Relaxed structures: RbCO

In RbCO, every C atom was replaced by Si or Ge. Each began in the structure of RbCO, and the atoms and the lattice relaxed within its symmetry.

RbCO (I4/mmm), unstable to distortion according to a learned potential, relaxed in r2SCAN (VASP):
{"group": "I4/mmm", "cell": {"a": 4.13, "c": 13.019}, "sites": [["C", "4e", 0, 0, 0.4526], ["O", "4e", 0, 0, 0.3527], ["Rb", "4e", 0, 0, 0.1392]]}

RbCO (I4/mmm), unstable to distortion according to a learned potential, relaxed in PBEsol (VASP):
{"group": "I4/mmm", "cell": {"a": 4.096, "c": 12.97}, "sites": [["C", "4e", 0, 0, 0.4521], ["O", "4e", 0, 0, 0.3518], ["Rb", "4e", 0, 0, 0.1391]]}

RbCO (I4/mmm), unstable to distortion according to a learned potential, relaxed in LDA (GPAW):
{"group": "I4/mmm", "cell": {"a": 4.002, "c": 12.694}, "sites": [["C", "4e", 0, 0, 0.4513], ["O", "4e", 0, 0, 0.3499], ["Rb", "4e", 0, 0, 0.1383]]}

RbCO (I4/mmm), unstable to distortion according to a learned potential, relaxed in r2SCAN+rVV10 (VASP):
{"group": "I4/mmm", "cell": {"a": 4.092, "c": 12.915}, "sites": [["C", "4e", 0, 0, 0.4522], ["O", "4e", 0, 0, 0.3516], ["Rb", "4e", 0, 0, 0.1386]]}

RbSiO (I4/mmm), unstable to distortion according to a learned potential, relaxed in PBEsol (VASP):
{"group": "I4/mmm", "cell": {"a": 4.087, "c": 18.147}, "sites": [["O", "4e", 0, 0, 0.3374], ["Rb", "4e", 0, 0, 0.1774], ["Si", "4e", 0, 0, 0.4269]]}

RbSiO (I4/mmm), unstable to distortion according to a learned potential, relaxed in LDA (GPAW):
{"group": "I4/mmm", "cell": {"a": 3.945, "c": 18.139}, "sites": [["O", "4e", 0, 0, 0.338], ["Rb", "4e", 0, 0, 0.1814], ["Si", "4e", 0, 0, 0.4277]]}

RbGeO (I4/mmm), unstable to distortion according to a learned potential, relaxed in PBEsol (VASP):
{"group": "I4/mmm", "cell": {"a": 4.01, "c": 19.197}, "sites": [["Ge", "4e", 0, 0, 0.4279], ["O", "4e", 0, 0, 0.3357], ["Rb", "4e", 0, 0, 0.1841]]}

RbGeO (I4/mmm), unstable to distortion according to a learned potential, relaxed in r2SCAN+rVV10 (VASP):
{"group": "I4/mmm", "cell": {"a": 4.009, "c": 19.244}, "sites": [["Ge", "4e", 0, 0, 0.4273], ["O", "4e", 0, 0, 0.3356], ["Rb", "4e", 0, 0, 0.1855]]}
